Relaxed structures: amorphous As36Ge20Te44

A learned potential made each cell by melting and quenching, and DFT then relaxed it at 0 K.

A cell of the glass, with its volume free (As36Ge20Te44), relaxed in r2SCAN+rVV10:
100
Lattice="14.5681 0 0 0 14.5681 0 0 0 14.5681" pbc="T T T"
As 2.61 0.41 0.056
Ge 12.363 5.562 0.059
As 9.858 8.815 0.419
Ge 7.046 13.174 0.623
Ge 4.963 7.042 0.904
As 11.617 3.567 1.349
Te 14.133 6.931 1.513
Te 9.501 12.876 1.568
As 14.026 2.923 1.689
Te 3.358 5.15 1.701
Te 3.926 9.308 1.747
Te 7.327 6.383 1.83
As 13.107 12.984 1.777
Ge 5.261 1.26 1.989
As 5.039 13.385 2.146
Te 0.856 11.834 2.151
Te 11.506 9.031 2.414
Ge 13.635 0.672 2.706
Te 7.599 2.023 2.866
Te 7.246 10.276 2.935
Te 10.886 5.086 3.372
Te 3.531 2.303 3.604
Te 11.293 0.757 3.91
Ge 9.528 9.649 4.021
Ge 5.126 9.198 4.088
As 0.875 0.079 4.336
As 5.503 13.28 4.566
Te 7.853 14.344 4.563
Te 14.455 12.278 4.84
Ge 11.267 3.079 5.008
Te 5.776 6.867 5.016
Te 1.313 9.053 5.091
As 10.521 11.589 5.104
As 9.288 7.773 5.544
As 3.465 10.495 5.471
Ge 4.147 0.663 5.586
Te 13.807 3.626 5.703
Te 1.993 6.405 5.671
As 7.739 4.256 6.154
As 12.338 10.287 6.173
Ge 14.459 1.093 6.342
As 5.91 2.487 6.476
As 11.578 7.915 6.494
Te 8.528 11.641 6.785
Ge 9.823 3.197 7.012
As 4.198 6.663 7.167
Te 3.918 3.873 7.433
As 8.272 9.05 7.394
Te 12.477 14.241 7.417
Te 4.181 9.618 7.84
As 1.721 1.477 7.955
Te 9.481 0.816 8.067
Te 1.614 13.397 8.056
Ge 13.405 4.435 8.239
Te 7.298 5.658 8.32
As 11.351 11.005 8.345
As 14.237 6.77 8.518
As 10.465 8.638 8.637
Te 10.857 4.996 8.673
Te 6.808 1.511 8.772
Te 1.471 10.177 8.955
Te 14.505 2.521 9.741
Te 1.854 6.088 9.848
Ge 13.836 13.78 9.813
Te 6.686 12.372 9.863
Te 13.275 11.078 10.165
As 3.255 13.006 10.283
Ge 6.804 3.896 10.358
As 9.173 12.137 10.497
Te 12.549 6.938 10.553
Te 3.938 0.951 10.743
Te 7.78 8.52 10.783
Ge 1.825 8.456 10.93
Te 11.574 0.661 11.216
Te 9.314 3.577 11.303
Te 4.172 9.15 11.765
As 1.305 13.084 11.886
As 7.157 6.36 12.058
Ge 8.759 10.45 12.224
Ge 5.323 12.795 12.169
As 9.49 13.896 12.199
As 1.737 0.966 12.35
Te 3.834 4.783 12.297
Te 13.448 4.54 12.453
Te 0.08 8.743 12.835
Ge 4.999 6.989 12.991
As 10.971 10.096 13.182
As 6.558 0.17 13.307
As 10.571 6.897 13.566
As 11.955 1 13.811
Te 6.643 10.875 13.825
Ge 10.741 12.457 13.845
As 14.09 2.227 13.876
Te 8.282 3.182 13.866
As 13.04 13.37 13.912
As 1.896 4.826 14.078
Ge 8.449 5.76 14.101
Te 2.747 12.385 14.083
As 4.74 1.62 14.181
As 1.579 7.282 14.48

A cell of the glass, with its volume free (As36Ge20Te44), relaxed in r2SCAN+rVV10:
100
Lattice="14.6833 0 0 0 14.6833 0 0 0 14.6833" pbc="T T T"
Te 10.852 3.979 0.015
Te 0.302 10.938 0.21
As 2.427 4.367 0.498
Te 3.358 8.342 0.835
Te 6.23 4.372 0.877
Te 9.263 7.719 0.947
Ge 3.507 0.365 1.063
Ge 1.421 6.57 1.067
Te 11.5 0.697 1.247
Te 6.181 0.092 1.427
Te 0.72 2.64 1.523
Te 6.553 10.306 1.644
As 13.717 14.156 1.802
Te 10.984 10.657 1.931
As 4.065 4.599 2.397
Te 12.324 4.936 2.469
As 7.913 3.467 2.644
As 12.85 8.89 2.648
Ge 5.723 12.555 2.705
Te 3.133 12.249 3.032
As 3.937 2.228 3.105
Ge 10.227 6.469 3.065
Ge 12.515 12.448 3.086
As 3.098 8.705 3.445
Ge 11.251 2.448 3.484
Te 1.018 7.004 3.592
Te 9.641 14.495 3.565
Te 14.351 10.727 3.86
As 0.28 3.509 4.002
Te 5.46 7.595 4.093
Ge 6.182 2.494 4.186
As 8.338 5.321 4.268
As 11.41 8.071 4.569
Te 13.385 1.597 4.918
Ge 6.126 12.964 5.148
As 11.542 13.462 5.153
Te 2.548 2.875 5.251
Te 12.674 5.907 5.3
Te 3.595 13.66 5.427
Te 7.393 0.534 5.604
Te 9.603 3.533 5.73
As 10.585 11.219 5.862
Ge 4.783 6.277 6.228
Te 5.79 3.849 6.446
As 14.258 9.201 6.396
Te 2.203 6.267 6.624
Te 7.003 11.182 6.879
As 1.733 10.28 7.019
As 1.203 12.697 7.285
Ge 12.499 10.698 7.413
As 9.199 12.515 7.462
Te 9.385 8.344 7.941
As 9.612 4.897 8.023
As 11.936 4.025 8.245
Te 13.432 12.992 8.229
Te 0.641 2.449 8.373
Te 13.877 7.371 8.379
Te 5.598 7.467 8.46
Te 4.381 0.208 8.592
Te 9.367 1.054 8.701
Ge 3.001 7.489 8.766
Ge 11.697 8.81 8.869
As 8.148 3.28 9.221
As 11.791 1.741 9.272
Ge 2.708 12.95 9.304
As 1.901 9.622 9.389
As 4.058 10.875 9.63
As 9.997 11.475 9.642
Ge 2.854 1.992 9.685
Te 4.323 4.118 10.009
As 2.224 5.623 10.304
As 7.728 10.816 10.348
Ge 0.085 3.996 10.42
As 12.451 4.892 10.516
As 6.824 13.044 10.916
As 10.82 13.511 10.949
As 13.364 10.814 11.211
Ge 9.251 3.454 11.383
As 11.601 2.753 11.547
Te 11.786 8.722 11.498
Te 1.338 13.511 11.487
Ge 2.242 1.233 11.944
Te 8.566 5.87 12.039
As 4.057 10.643 12.13
As 0.235 7.765 12.179
Te 5.725 8.543 12.2
Ge 8.719 14.063 12.156
As 0.763 10.216 12.434
Te 2.709 6.794 12.546
As 8.074 9.612 12.472
Te 0.236 2.715 12.677
As 5.399 12.578 12.854
Te 8.111 1.774 13.013
Te 11.854 12.064 13.032
Te 4.274 1.653 13.444
As 10.559 6.357 13.738
Ge 7.173 11.302 13.992
Ge 14.146 13.349 14.106
Te 13.877 6.937 14.403
Te 8.999 13.046 14.565

A cell of the glass, with its volume free (As36Ge20Te44), relaxed in r2SCAN+rVV10:
100
Lattice="14.4708 0 0 0 14.4708 0 0 0 14.4708" pbc="T T T"
Te 12.618 3.695 0.234
Te 2.33 12.645 0.242
Te 10.324 6.196 0.297
As 8.895 13.438 0.304
As 9.146 8.515 0.47
Te 1.911 5.677 0.56
As 13.082 10.552 0.921
As 6.997 2.439 1.018
As 0.431 8.954 1.018
Te 5.105 7.34 1.188
As 11.821 1.519 1.461
Te 1.478 1.597 1.638
Ge 0.329 3.901 1.651
Te 3.991 9.78 1.935
Te 4.993 14.075 2.091
Te 4.993 3.809 2.182
As 7.385 8.093 2.235
As 11.325 9.307 2.297
As 11.812 6.847 2.353
Te 13.778 12.457 2.639
As 7.173 0.801 2.971
As 8.062 5.812 2.951
Te 8.153 11.23 3.08
As 1.665 9.264 3.177
Te 10.496 12.817 3.201
Te 10.294 2.794 3.273
As 1.673 11.724 3.652
As 9.934 7.069 4.027
Te 0.032 4.761 4.085
As 5.819 2.416 4.302
Te 12.676 9.301 4.639
Ge 12.091 3.928 4.766
Te 4.312 5.809 5.021
Te 4.897 12.959 5.05
As 6.917 6.084 5.223
Ge 11.106 11.338 5.269
Te 13.026 0.072 5.515
Ge 3.482 8.409 5.543
As 7.493 3.733 5.664
Te 8.647 10.388 5.714
As 10.412 5.425 5.808
As 2.353 1.165 5.868
Ge 4.848 0.95 6.156
Te 1.159 11.322 6.173
Te 1.093 7.542 6.456
Ge 12.567 2.409 6.628
Te 7.989 14.335 6.934
Ge 6.541 12.049 7.043
As 12.182 12.606 7.103
Ge 2.328 13.496 7.108
Te 11.499 7.285 7.262
Te 10.29 2.394 7.873
Te 4.738 9.072 7.881
Ge 1.761 2.199 8.049
Te 14.191 3.8 8.122
Ge 10.06 13.339 8.126
Te 6.55 3.486 8.189
Te 4.527 13.494 8.65
As 4.304 4.95 8.663
As 1.59 6.722 8.853
Te 13.27 9.652 8.95
Ge 8.779 5.015 9.105
Te 9.635 10.931 9.079
Te 0.664 14.405 9.097
Ge 2.81 8.748 9.625
Te 11.023 0.611 9.85
As 3.381 2.954 9.821
Ge 11.463 6.398 9.829
Te 7.215 7.192 9.773
As 1.725 10.972 9.764
Ge 13.837 7.266 9.966
As 7.204 11.233 10.097
Ge 5.122 6.035 10.829
As 3.654 12.168 10.783
Te 7.247 13.789 10.797
Te 11.762 4.16 11.099
As 1.774 4.341 11.134
As 10.319 8.32 11.115
As 12.739 10.828 11.223
As 2.363 14.243 11.163
Te 8.932 3.776 11.496
Te 6.099 2.574 11.627
Te 0.282 2.345 12.02
Te 3.807 8.076 11.956
As 0.635 10.746 11.955
Ge 7.963 10.466 12.352
Te 14.136 7.342 12.548
As 8.264 8.011 12.578
Ge 0.763 13.104 12.66
As 12.061 8.961 12.767
As 5.475 4.717 12.949
Te 10.121 11.882 13
Te 12.944 14.134 13.09
Ge 3.053 4.128 13.254
Ge 6.834 13.658 13.412
As 2.362 1.746 13.67
Te 6.005 11.23 13.899
Te 9.894 1.308 14.13
Ge 2.302 10.029 14.092
As 5.362 0.988 14.292

A cell of the glass, with its volume free (As36Ge20Te44), relaxed in r2SCAN+rVV10:
100
Lattice="14.579 0 0 0 14.579 0 0 0 14.579" pbc="T T T"
Te 2.42 0.871 0.1
Ge 0.155 14.171 0.129
As 12.963 8.69 0.486
Te 10.481 14.27 0.794
Te 3.118 7.412 0.88
Te 9.474 10.59 0.932
Te 13.929 3.501 0.979
As 8.389 4.935 0.983
Ge 7.465 8.821 1.033
Te 6.29 13.15 1.03
As 3.742 9.892 1.565
As 5.574 1.987 1.766
Te 10.681 5.668 1.888
As 5.114 4.412 2.165
Ge 8.347 14.26 2.289
Ge 13.528 14.577 2.299
As 11.491 1.462 2.552
Te 7.983 2.236 2.744
Te 14.16 6.555 2.942
Te 12.413 12.265 2.877
Te 2.759 3.868 3.182
Te 3.051 13.805 3.209
Te 7.087 8.162 3.516
Ge 4.645 9.086 3.716
Te 0.739 8.915 3.795
Te 0.818 0.626 4.036
Ge 2.876 7.295 4.041
Te 11.36 9.11 4.483
As 8.975 13.315 4.518
As 10.984 0.211 4.787
Te 13.611 3.471 4.959
Ge 12.629 5.934 5.02
As 2.633 11.883 5.032
Te 5.168 11.22 5.118
Te 13.606 12.354 5.443
As 6.044 3.779 5.467
Ge 3.6 4.291 5.627
Te 9.956 5.606 5.578
Te 7.004 0.097 5.673
As 11.351 11.186 6.09
Te 6.901 6.058 6.415
As 9.898 8.078 6.371
As 9.987 1.846 6.46
Te 3.038 6.616 6.638
Ge 12.309 2.561 6.975
As 2.504 13.506 6.954
Te 2.534 2.442 7.107
Te 13.875 7.026 7.062
Te 1.468 9.845 7.364
As 10.294 0.015 8.131
Te 13.782 0.732 8.144
Te 6.405 3.821 8.059
As 11.621 7.893 8.142
As 0.59 12.237 8.055
As 4.434 12.574 8.127
Ge 7.893 14.113 8.054
As 12.197 10.268 8.259
Te 7.79 11.426 8.383
Te 12.363 4.444 8.914
As 1.828 4.189 8.964
Ge 3.137 10.701 9.114
As 9.871 3.586 9.504
Ge 10.112 10.677 9.552
Ge 14.426 2.74 9.723
Te 6.552 0.97 9.81
Te 4.645 8.786 9.89
Ge 4.544 13.928 10.207
Te 1.429 7.18 10.29
Te 9.234 8.353 10.303
Te 10.342 1.256 10.545
As 3.475 3.237 10.565
Ge 6.284 10.704 10.614
Te 1.387 11.965 10.626
Te 2.399 0.806 10.773
Te 7.009 5.273 11.067
As 9.615 4.946 11.608
Te 10.582 12.263 11.555
As 13.265 9.668 11.714
As 13.669 2.552 12.121
As 7.655 9.376 12.11
As 5.137 12.354 12.098
As 0.876 8.678 12.345
As 12.753 6.162 12.487
Te 13.41 14.576 12.456
Te 2.56 4.789 12.692
As 11.568 8.284 13.004
Ge 8.697 11.347 13.135
As 7.199 13.38 13.139
As 4.373 8.142 13.2
Ge 6.104 6.35 13.314
Te 10.013 3.014 13.354
Te 5.932 2.222 13.698
Ge 1.014 2.835 13.666
As 13.156 10.864 13.899
As 14.576 7.05 13.971
As 8.27 6.954 14.226
Ge 4.807 4.482 14.293
Ge 11.888 4.706 14.326
As 5.553 9.945 14.442
Te 0.964 11.701 14.547

A cell of the glass, with its volume free (As36Ge20Te44), relaxed in r2SCAN+rVV10:
100
Lattice="14.583 0 0 0 14.583 0 0 0 14.583" pbc="T T T"
As 1.133 4.069 0.08
Te 3.486 8.148 0.374
Te 9.701 8.821 0.383
Te 3.697 3.988 0.931
Ge 11.16 10.88 1.117
Te 7.567 12.275 1.181
As 0.541 6.172 1.436
Te 13.836 10.249 1.44
As 12.613 6.468 1.517
Te 4.393 0.262 1.686
Ge 12.841 0.568 1.936
As 5.095 12.305 1.991
Te 6.618 4.255 2.521
As 1.663 13.087 2.546
Te 0.743 0.961 2.692
As 3.174 6.869 2.698
Te 11.378 2.619 2.786
Te 9.175 7.965 3.024
Te 8.35 1.016 3.148
Te 5.804 6.788 3.205
As 13.226 8.192 3.168
Ge 12.661 4.857 3.414
As 10.74 11.38 3.45
As 14.312 11.802 3.502
Ge 12.239 13.343 3.615
Te 0.68 4.646 3.657
As 8.402 12.128 3.701
Ge 5.83 0.759 3.789
Te 2.443 9.181 3.775
Te 7.498 9.745 4.381
As 11.359 8.756 4.698
Te 5.17 3.04 4.822
Ge 0.484 7.822 5.147
As 5.627 13.397 5.26
Te 11.797 6.213 5.585
Ge 8.756 1.168 5.747
Te 9.565 3.779 5.824
Te 3.031 13.661 5.916
Te 10.915 14.22 5.947
Ge 13.082 1.499 6.131
Te 13.665 9.969 6.276
Ge 3.562 1.653 6.713
Te 1.208 2.918 6.684
Te 3.466 6.012 6.671
As 6.831 0.007 7.098
Te 14.288 13.842 7.126
As 2.627 8.418 7.241
Te 7.436 7.398 7.451
Te 4.835 9.92 7.468
Te 7.958 12.259 7.581
Ge 8.603 5.08 7.897
As 12.804 8.395 8.24
As 10.591 9.513 8.24
Te 11.98 2.518 8.434
Ge 3.769 12.237 8.383
Ge 5.345 6.137 8.466
Te 6.489 3.731 8.698
As 1.409 11.459 8.832
As 11.469 11.711 8.927
Ge 1.372 2.348 9.198
Te 3.854 1.693 9.434
Ge 0.02 0.283 9.472
As 2.111 7.596 9.507
Te 10.51 5.643 9.718
As 9.429 12.852 9.67
As 9.455 8.596 10.276
Ge 13.727 9.367 10.312
As 12.427 0.865 10.408
Te 0.094 4.462 10.359
As 4.372 7.344 10.478
As 1.576 9.748 10.634
Te 5.148 11.995 10.901
Te 1.278 13.147 10.912
As 7.243 1.126 10.954
As 12.409 11.294 11.144
As 9.549 1.789 11.395
Te 8.505 10.992 11.358
Ge 9.325 4.219 11.61
As 6.972 4.92 11.687
As 3.824 5.239 11.691
Ge 13.608 2.496 11.883
Te 12.905 7.362 11.856
As 10.741 9.69 12.075
As 6.026 2.718 12.384
Ge 1.514 5.325 12.536
As 4.678 13.924 12.678
Te 1.13 1.392 12.88
Te 5.212 10.014 13.008
As 7.133 14.246 13.019
Te 0.692 7.742 13.353
As 9.589 1.868 13.89
Te 12.644 3.889 13.901
As 10.073 4.31 13.946
Ge 4.53 5.943 13.947
Te 7.089 6.236 14.02
Te 13.158 14.239 14.007
Te 10.632 12.975 14.249
Ge 4.238 12.066 14.283
As 7.165 1.794 14.375
Te 1.643 12.368 14.551

A cell of the glass, with its volume free (As36Ge20Te44), relaxed in r2SCAN+rVV10:
100
Lattice="14.4814 0 0 0 14.4814 0 0 0 14.4814" pbc="T T T"
Te 8.645 9.919 0.099
Ge 4.645 5.235 0.889
Te 13.527 5.18 1.032
As 5.736 1.518 1.184
Ge 12.508 0.974 1.263
Te 0.681 1.434 1.385
As 9.29 0.774 1.734
Te 6.479 7.004 1.702
As 7.124 14.044 1.737
Ge 1.469 5.727 1.776
Ge 4.251 8.896 2.053
Ge 9.932 8.931 2.13
Te 12.368 9.856 2.145
Ge 3.665 12.433 2.056
Te 1.678 10.716 2.197
As 10.094 6.453 2.295
Te 10.753 13.136 2.372
Te 3.134 3.824 2.475
As 8.242 4.014 2.58
Te 5.809 11.049 2.675
Te 6.16 2.697 3.535
As 13.314 4.623 3.583
Te 11.998 2.281 3.653
Ge 1.192 0.476 3.767
As 9.259 2.157 3.826
Te 1.158 7.309 3.821
Te 3.69 14.247 3.91
As 11.89 6.567 4.002
As 8.42 5.982 4.103
Te 8.702 9.612 4.324
Te 3.85 7.574 4.495
Ge 9.736 12.032 4.561
Te 14.265 12.914 4.675
Te 0.974 2.451 5.44
Te 8.043 13.804 5.561
Te 10.381 5.499 5.834
As 12.453 9.722 6.207
Te 4.292 4.4 6.422
As 2.602 10.288 6.4
As 11.38 11.976 6.394
Te 6.79 7.78 6.754
As 4.68 1.808 6.877
Te 1.451 12.699 6.869
Te 8.221 3.315 7.099
Te 6.086 12.509 7.113
Te 13.515 5.39 7.27
As 14.241 1.216 7.496
Te 11.628 1.464 7.493
Ge 6.507 5.276 7.493
Te 9.407 10.855 7.747
As 10.81 8.598 7.777
As 1.165 8.952 7.987
As 13.756 10.501 8.223
As 6.615 1.765 8.44
As 1.527 5.251 8.438
As 4.02 10.694 8.437
Ge 14.435 3.376 8.672
Te 2.997 1.269 8.799
Ge 5.608 8.818 8.871
As 9.189 13.952 9.543
Te 10.909 5.375 9.564
Ge 7.112 12.487 9.607
Te 12.487 8.774 9.818
Ge 11.007 2.668 9.885
Ge 6.624 5.346 9.929
As 3.536 3.544 9.981
As 2.334 9.782 10.062
Te 4.585 6.948 10.387
Te 7.406 9.97 10.448
Te 10.998 12.206 10.426
As 5.93 3.063 10.494
Te 1.12 12.13 10.468
Te 0.933 6.399 10.695
As 8.756 6.399 10.686
Te 4.904 13.326 10.724
As 13.323 3.143 10.844
As 8.873 1.238 11.33
Te 14.301 0.773 11.396
Ge 12.185 13.853 12.072
Te 2.578 2.881 12.324
Ge 0.425 4.521 12.486
As 6.671 0.886 12.636
As 10.498 9.523 12.765
As 9.089 5.521 12.993
Ge 1.137 12.339 13.092
As 10.313 0.489 13.202
Te 14.443 8.718 13.176
Ge 5.156 12.379 13.155
Te 4.418 9.835 13.302
As 5.818 4.371 13.401
Te 11.194 7.044 13.433
As 6.931 6.65 13.519
As 7.403 13.304 13.838
Te 11.513 2.721 13.932
Ge 12.546 10.376 14.036
As 13.33 12.784 14.041
Ge 1.909 10.241 14.08
Te 2.782 6.675 14.211
Te 3.164 13.85 14.183
As 7.451 2.662 14.296
